Relaxed structures: Fm-3m CaS(100) on P4/nmm LaCuOSe(102)

3 cells of CaS(100) on 1 of LaCuOSe(102), with [011] along [010]; the film is strained by +0.6% and −1.2% in the plane and +0.4% along its normal. The learned potential PET-MAD placed the film on the substrate, for up to three pairs of terminations. DFT then relaxed up to 6 Å on each side of the interface, with the rest of the substrate held and the rest of the film rigid, and the same atoms of each slab alone.

The interface (21 Ca, 14 Cu, 14 La, 14 O, 21 S and 14 Se atoms), relaxed in r2SCAN+rVV10:
98
Lattice="4.0426 0 0 0 11.9122 0 0 0 51.84" pbc="T T F"
O 0 1.399 6.643
Se 4.042 9.895 7.001
Cu 0.002 7.51 7.16
La 4.041 3.62 7.319
La 2.017 0.488 7.391
Se 2.021 6.237 7.398
O 2.021 2.746 8.086
Cu 2.023 8.868 8.086
Cu 0.005 10.063 9.466
O 4.042 4.103 9.569
Se 0.002 0.611 10.025
La 4.042 6.408 10.192
La 2.019 3.207 10.44
Se 2.024 8.999 10.55
O 2.022 5.494 11.023
Cu 2.024 11.438 11.003
Cu 0 0.937 12.5
O 0 6.893 12.5
Se 0 3.389 12.987
La 0 9.172 13.146
La 2.021 5.986 13.339
Se 2.021 11.77 13.498
Cu 2.021 2.309 13.985
O 2.021 8.265 13.985
Cu 0 3.681 15.469
O 0 9.637 15.469
Se 0 6.133 15.956
La 0 0.004 16.115
La 2.021 8.729 16.308
Se 2.021 2.601 16.467
Cu 2.021 5.053 16.953
O 2.021 11.009 16.953
O 0 0.469 18.438
Cu 0 6.425 18.438
Se 0 8.876 18.924
La 0 2.748 19.084
La 2.021 11.473 19.276
Se 2.021 5.345 19.436
O 2.021 1.84 19.922
Cu 2.021 7.797 19.922
O 4.029 3.218 21.422
Cu 0.048 9.167 21.423
Se 0.032 11.637 21.831
La 0.006 5.521 22.01
La 2.004 2.303 22.252
Se 2.064 8.076 22.413
Cu 2.065 10.52 22.789
O 2.013 4.613 22.858
Cu 4.006 11.848 24.267
O 0.054 6.019 24.361
Se 3.51 2.357 25.057
La 2.044 5.101 25.138
La 0.143 8.274 25.117
Se 2.029 10.785 25.243
Cu 1.417 1.213 25.922
O 2.189 7.326 25.929
S 0.576 4.954 27.964
Ca 2.591 10.927 28.12
S 0.702 0.992 28.182
Ca 2.736 2.904 28.151
Ca 2.471 7.043 28.17
S 0.457 8.96 28.164
Ca 0.586 4.97 30.932
Ca 0.614 0.99 30.981
S 2.629 2.994 30.957
S 2.588 6.943 30.982
Ca 0.564 8.948 30.976
S 2.609 10.926 30.978
S 0.588 0.998 33.806
Ca 2.609 2.983 33.806
S 0.588 4.969 33.806
Ca 2.609 6.954 33.806
S 0.588 8.94 33.806
Ca 2.609 10.925 33.806
Ca 0.588 0.998 36.658
S 2.609 2.983 36.658
Ca 0.588 4.969 36.658
S 2.609 6.954 36.658
Ca 0.588 8.94 36.658
S 2.609 10.925 36.658
S 0.588 0.998 39.51
Ca 2.609 2.983 39.51
S 0.588 4.969 39.51
Ca 2.609 6.954 39.51
S 0.588 8.94 39.51
Ca 2.609 10.925 39.51
S 2.609 2.983 42.335
S 2.609 6.954 42.335
S 2.609 10.924 42.335
Ca 0.589 0.997 42.37
Ca 0.589 4.968 42.37
Ca 0.589 8.939 42.37
Ca 2.611 2.981 45.132
Ca 2.611 6.952 45.132
Ca 2.611 10.922 45.132
S 0.59 0.996 45.213
S 0.59 4.967 45.213
S 0.59 8.938 45.213

The strained slab of Fm-3m CaS(100) alone (21 Ca and 21 S atoms), relaxed in r2SCAN+rVV10:
42
Lattice="4.0426 0 0 0 11.9122 0 0 0 30.24" pbc="T T F"
S 0.589 0.992 6.563
S 0.588 4.963 6.563
S 0.589 8.933 6.563
Ca 2.61 2.977 6.657
Ca 2.61 6.948 6.657
Ca 2.61 10.919 6.657
Ca 0.588 0.993 9.415
S 2.609 2.978 9.437
Ca 0.588 4.963 9.415
S 2.609 6.949 9.437
Ca 0.588 8.934 9.415
S 2.609 10.92 9.437
S 0.588 0.994 12.268
Ca 2.609 2.98 12.268
S 0.588 4.965 12.268
Ca 2.609 6.95 12.268
S 0.588 8.936 12.268
Ca 2.609 10.921 12.268
Ca 0.588 0.994 15.121
S 2.609 2.98 15.121
Ca 0.588 4.965 15.121
S 2.609 6.95 15.121
Ca 0.588 8.936 15.121
S 2.609 10.921 15.121
S 0.588 0.994 17.973
Ca 2.609 2.98 17.973
S 0.588 4.965 17.973
Ca 2.609 6.95 17.973
S 0.588 8.936 17.973
Ca 2.609 10.921 17.973
Ca 0.589 0.993 20.833
S 2.609 2.979 20.798
Ca 0.589 4.964 20.833
S 2.609 6.95 20.798
Ca 0.589 8.935 20.833
S 2.609 10.92 20.798
Ca 2.612 2.977 23.595
Ca 2.612 6.948 23.595
Ca 2.612 10.918 23.595
S 0.59 0.992 23.676
S 0.59 4.963 23.676
S 0.59 8.934 23.676
